Relaxed point defects in FeSi (Pm-3m)

Each is one defect in a periodic cell, named by the atoms that it adds and removes. Nearby atoms may have rearranged, and its site needn't be the most stable one. Unless it was free, the lattice is the bulk crystal's, which may come from another functional.

Ti in place of one Fe atom (Fe31Si32Ti, net moment 2.8 μB), relaxed in r2SCAN:
64
Lattice="5.4538 -5.4538 -5.4538 5.4538 5.4538 -5.4538 5.4538 5.4538 5.4538" pbc="T T T"
Fe 8.162 0 -8.162
Si 6.81 -1.358 -6.81
Si 6.81 1.358 -6.81
Si 9.551 1.356 -6.812
Fe 5.454 -2.693 -5.454
Fe 5.454 0 -5.454
Fe 8.181 0 -5.454
Fe 5.454 2.693 -5.454
Fe 8.199 2.709 -5.454
Fe 10.908 2.727 -5.454
Si 4.098 -1.358 -4.098
Si 6.81 -1.358 -4.098
Si 4.098 1.358 -4.098
Si 6.81 1.358 -4.098
Si 9.551 1.356 -4.096
Si 9.55 4.098 -4.098
Si 12.265 4.098 -4.098
Si 4.048 -4.048 -4.048
Si 4.048 4.048 -4.048
Si 6.86 4.048 -4.048
Fe 2.727 -2.727 -2.727
Fe 5.454 -2.709 -2.709
Fe 2.745 0 -2.745
Fe 5.454 0 -2.727
Fe 8.162 0 -2.745
Fe 2.727 2.727 -2.727
Fe 5.454 2.709 -2.709
Fe 8.181 2.727 -2.727
Fe 10.908 2.745 -2.745
Fe 5.454 5.454 -2.693
Fe 8.199 5.454 -2.709
Fe 10.908 5.454 -2.727
Si 1.406 -1.406 -1.406
Si 4.096 -1.356 -1.356
Si 6.812 -1.356 -1.356
Si 1.406 1.406 -1.406
Si 4.096 1.356 -1.356
Si 6.812 1.356 -1.356
Si 9.501 1.406 -1.406
Si 4.098 4.098 -1.358
Si 6.81 4.098 -1.358
Si 9.551 4.096 -1.356
Si 6.81 6.81 -1.358
Si 9.551 6.812 -1.356
Ti 0 0 0
Fe 2.761 0 0
Fe 5.454 0 0
Fe 8.147 0 0
Fe 2.745 2.745 0
Fe 5.454 2.727 0
Fe 8.162 2.745 0
Fe 5.454 5.454 0
Fe 8.181 5.454 0
Fe 8.162 8.162 0
Si 1.406 1.406 1.406
Si 4.096 1.356 1.356
Si 6.812 1.356 1.356
Si 4.098 4.098 1.358
Si 6.81 4.098 1.358
Si 6.81 6.81 1.358
Fe 2.727 2.727 2.727
Fe 5.454 2.709 2.709
Fe 5.454 5.454 2.693
Si 4.048 4.048 4.048

Ti in place of one Si atom (Fe32Si31Ti), relaxed in r2SCAN:
64
Lattice="5.4538 -5.4538 -5.4538 5.4538 5.4538 -5.4538 5.4538 5.4538 5.4538" pbc="T T T"
Si 6.817 1.363 -6.817
Si 9.536 1.363 -6.809
Fe 5.456 0.004 -5.452
Fe 8.179 0.004 -5.452
Fe 5.456 2.723 -5.452
Fe 8.179 2.723 -5.452
Fe 10.909 2.725 -5.45
Si 4.091 -4.09 -4.09
Si 6.817 -1.364 -4.09
Si 4.09 1.363 -4.09
Si 6.817 1.363 -4.09
Si 9.544 1.363 -4.09
Si 6.817 4.091 -4.09
Si 9.552 4.082 -4.09
Si 12.271 4.09 -4.09
Fe 5.424 -2.698 -2.698
Fe 5.456 0.004 -2.729
Fe 8.179 0.004 -2.729
Fe 5.456 2.723 -2.729
Fe 8.179 2.723 -2.729
Fe 10.909 2.725 -2.731
Fe 5.424 5.424 -2.698
Fe 8.21 5.424 -2.698
Fe 10.912 5.456 -2.729
Fe 13.63 5.456 -2.729
Si 4.09 -1.363 -1.363
Si 6.817 -1.355 -1.355
Si 1.363 1.363 -1.363
Si 4.099 1.363 -1.372
Si 6.817 1.363 -1.363
Si 9.536 1.363 -1.372
Si 4.09 4.09 -1.363
Si 6.817 4.082 -1.355
Si 9.544 4.09 -1.363
Si 12.271 4.099 -1.372
Si 6.817 6.817 -1.364
Si 9.552 6.817 -1.355
Fe 2.756 -0.029 -0.029
Fe 5.458 0.002 0.002
Fe 8.176 0.002 0.002
Fe 5.458 2.725 0.002
Fe 8.176 2.725 0.002
Fe 2.756 2.756 -0.029
Fe 10.878 2.756 -0.029
Fe 5.456 5.456 0.004
Fe 8.179 5.456 0.004
Fe 8.179 8.179 0.004
Ti 1.363 1.363 1.363
Si 4.09 1.363 1.363
Si 6.817 1.363 1.363
Si 4.099 4.099 1.363
Si 6.817 4.09 1.363
Si 9.536 4.099 1.363
Si 6.817 6.817 1.363
Si 9.536 9.536 1.363
Fe 5.458 2.725 2.725
Fe 8.176 2.725 2.725
Fe 5.456 5.456 2.723
Fe 8.179 5.456 2.723
Fe 8.179 8.179 2.723
Fe 2.756 2.756 2.756
Si 4.09 4.09 4.09
Si 6.817 4.082 4.082
Fe 5.424 5.424 5.424
